Relaxed structures from a DFT study of Si at the Σ11 (113)[1-10] symmetric tilt grain boundary in fcc Ir

They can include metastable forms and reference structures, such as a clean host or a free molecule. Learned potentials proposed many of the starting structures, and made any amorphous part.

A bicrystal and its third vector (Ir153Si), relaxed in r2SCAN:
154
Lattice="9.5158 -4.5086 -0.0013 0 9.0173 0.0026 0 0.0073 25.7405" pbc="T T T"
Ir 7.477 -2.275 -0.002
Ir 0.681 2.234 0
Ir 3.399 2.234 0
Ir 6.118 2.233 0.001
Ir 2.04 6.742 -0.001
Ir 2.04 0.204 1.292
Ir 4.759 0.205 1.292
Ir 7.478 0.206 1.292
Ir 0.68 4.715 1.292
Ir 3.4 4.715 1.291
Ir 6.117 4.715 1.292
Ir 8.837 4.714 1.292
Ir 6.12 -1.835 2.342
Ir 8.837 -1.837 2.338
Ir 2.04 2.672 2.339
Ir 4.759 2.672 2.34
Ir 7.476 2.674 2.345
Ir 0.68 7.18 2.342
Ir 3.4 7.18 2.341
Ir 0.68 0.62 3.555
Ir 3.4 0.62 3.555
Ir 6.118 0.622 3.557
Ir 8.838 0.621 3.556
Ir 2.04 5.128 3.557
Ir 4.758 5.13 3.556
Ir 7.478 5.131 3.557
Ir 4.759 -1.437 4.692
Ir 7.483 -1.437 4.699
Ir 0.683 3.071 4.691
Ir 3.397 3.071 4.692
Ir 6.112 3.072 4.702
Ir 8.837 3.071 4.695
Ir 2.04 7.58 4.697
Ir 8.839 -3.482 5.857
Ir 2.04 1.027 5.866
Ir 4.757 1.026 5.859
Ir 7.479 1.025 5.862
Ir 0.68 5.533 5.867
Ir 3.4 5.533 5.866
Ir 6.117 5.534 5.862
Ir 3.401 -1.027 7.015
Ir 6.119 -1.027 7.012
Ir 8.833 -1.027 7.006
Ir 2.04 3.485 7.023
Ir 4.763 3.482 7.009
Ir 7.477 3.482 7.015
Ir 0.679 7.99 7.019
Ir 7.482 -3.077 8.185
Ir 0.686 1.442 8.185
Ir 3.394 1.442 8.185
Ir 6.114 1.431 8.187
Ir 8.838 1.438 8.186
Ir 4.758 5.947 8.186
Ir 2.04 5.954 8.194
Ir 2.04 -0.63 9.328
Ir 4.754 -0.613 9.313
Ir 7.479 -0.615 9.315
Ir 0.691 3.892 9.324
Ir 3.39 3.892 9.326
Ir 6.117 3.894 9.317
Ir 8.842 3.896 9.316
Ir 6.111 -2.669 10.534
Ir 8.845 -2.66 10.526
Ir 4.751 1.849 10.529
Ir 7.485 1.84 10.536
Ir 2.04 1.883 10.564
Ir 0.695 6.323 10.563
Ir 3.385 6.323 10.562
Ir 0.676 -0.197 11.578
Ir 3.404 -0.197 11.577
Ir 6.112 -0.198 11.575
Ir 8.839 -0.224 11.578
Si 2.04 4.312 11.557
Ir 4.756 4.285 11.58
Ir 7.484 4.311 11.578
Ir 4.761 -2.234 12.868
Ir 7.472 -2.227 12.87
Ir 0.655 2.283 12.862
Ir 3.425 2.283 12.863
Ir 6.124 2.282 12.873
Ir 8.835 2.275 12.871
Ir 2.04 6.831 12.887
Ir 2.04 4.354 13.993
Ir 0.679 -0.183 14.16
Ir 3.401 -0.183 14.159
Ir 6.114 -0.19 14.158
Ir 8.838 -0.187 14.154
Ir 4.757 4.322 14.157
Ir 7.482 4.319 14.161
Ir 6.118 -2.658 15.206
Ir 8.843 -2.654 15.21
Ir 2.04 1.868 15.182
Ir 4.753 1.855 15.213
Ir 7.477 1.85 15.209
Ir 0.688 6.354 15.2
Ir 3.392 6.354 15.198
Ir 2.04 -0.608 16.419
Ir 4.756 -0.607 16.419
Ir 7.475 -0.604 16.416
Ir 0.686 3.9 16.412
Ir 3.394 3.9 16.414
Ir 6.12 3.904 16.419
Ir 8.84 3.901 16.422
Ir 7.479 -3.056 17.557
Ir 0.684 1.453 17.555
Ir 3.395 1.453 17.555
Ir 6.117 1.453 17.56
Ir 8.839 1.454 17.554
Ir 2.04 5.958 17.552
Ir 4.757 5.962 17.554
Ir 3.399 -1.012 18.724
Ir 6.118 -1.011 18.722
Ir 8.843 -1.009 18.713
Ir 2.04 3.499 18.719
Ir 4.753 3.5 18.715
Ir 7.477 3.498 18.725
Ir 0.68 8.006 18.728
Ir 8.838 -3.469 19.877
Ir 2.04 1.039 19.878
Ir 4.758 1.04 19.879
Ir 7.478 1.039 19.878
Ir 0.681 5.549 19.88
Ir 3.399 5.549 19.878
Ir 6.118 5.548 19.878
Ir 4.759 -1.423 21.044
Ir 7.481 -1.422 21.036
Ir 0.681 3.086 21.045
Ir 3.399 3.086 21.047
Ir 6.114 3.087 21.039
Ir 8.837 3.085 21.046
Ir 2.04 7.595 21.049
Ir 0.68 0.636 22.185
Ir 3.4 0.636 22.185
Ir 6.118 0.636 22.183
Ir 8.837 0.636 22.184
Ir 2.04 5.145 22.185
Ir 4.759 5.145 22.184
Ir 7.478 5.145 22.183
Ir 6.119 -1.822 23.399
Ir 8.837 -1.822 23.398
Ir 2.04 2.686 23.4
Ir 4.759 2.686 23.4
Ir 7.477 2.686 23.402
Ir 0.68 7.195 23.401
Ir 3.4 7.195 23.4
Ir 2.04 0.22 24.449
Ir 4.759 0.219 24.45
Ir 3.4 4.728 24.449
Ir 8.836 4.728 24.45
Ir 7.478 0.22 24.45
Ir 0.68 4.728 24.451
Ir 6.118 4.729 24.45
Ir 8.839 2.241 25.738
Ir 4.757 6.75 25.738

A bicrystal and its third vector (Ir65Si), relaxed in r2SCAN:
66
Lattice="4.0782 -4.5086 -0.0017 4.0782 4.5086 0.0015 -0.0006 0.0094 25.7163" pbc="T T T"
Ir 4.759 -2.275 -0.003
Ir 3.398 2.233 -0.001
Ir 6.118 2.228 0.002
Ir 2.039 0.208 1.294
Ir 4.757 0.203 1.293
Ir 7.478 0.203 1.293
Ir 3.396 -1.837 2.343
Ir 6.117 -1.837 2.341
Ir 4.76 2.672 2.345
Ir 0.679 0.618 3.558
Ir 3.399 0.617 3.558
Ir 6.117 0.621 3.558
Ir 2.039 -1.434 4.712
Ir 4.759 -1.439 4.69
Ir 3.398 3.07 4.691
Ir 3.399 -3.485 5.861
Ir 2.039 1.026 5.866
Ir 4.758 1.024 5.863
Ir 3.397 -1.029 7.012
Ir 6.118 -1.024 7.014
Ir 4.76 3.48 7.014
Ir 4.765 -3.067 8.188
Ir 3.393 1.442 8.19
Ir 6.118 1.431 8.199
Ir 2.04 -0.617 9.319
Ir 4.771 -0.606 9.316
Ir 7.466 -0.606 9.315
Ir 3.386 -2.674 10.55
Ir 4.772 1.834 10.552
Ir 2.04 1.873 10.552
Ir 0.664 -0.212 11.565
Ir 3.416 -0.212 11.566
Si 6.12 -0.207 11.561
Ir 4.743 -2.232 12.849
Ir 2.04 -2.192 12.876
Ir 3.415 2.276 12.85
Ir 6.118 -0.151 13.998
Ir 0.674 -0.174 14.144
Ir 3.405 -0.174 14.144
Ir 3.394 -2.652 15.186
Ir 2.04 1.87 15.169
Ir 4.763 1.856 15.188
Ir 2.04 -0.596 16.395
Ir 4.764 -0.602 16.396
Ir 7.471 -0.602 16.396
Ir 4.761 -3.049 17.53
Ir 3.396 1.459 17.531
Ir 6.118 1.455 17.534
Ir 3.404 -1.005 18.694
Ir 6.118 -1.004 18.698
Ir 4.753 3.504 18.696
Ir 3.399 -3.464 19.855
Ir 2.039 1.044 19.857
Ir 4.757 1.045 19.856
Ir 2.039 -1.415 21.012
Ir 4.759 -1.419 21.025
Ir 3.398 3.089 21.026
Ir 0.68 0.638 22.162
Ir 3.398 0.638 22.162
Ir 6.117 0.641 22.16
Ir 3.398 -1.818 23.376
Ir 6.117 -1.818 23.374
Ir 4.757 2.691 23.377
Ir 2.038 0.222 24.428
Ir 4.756 0.223 24.426
Ir 7.478 0.223 24.426
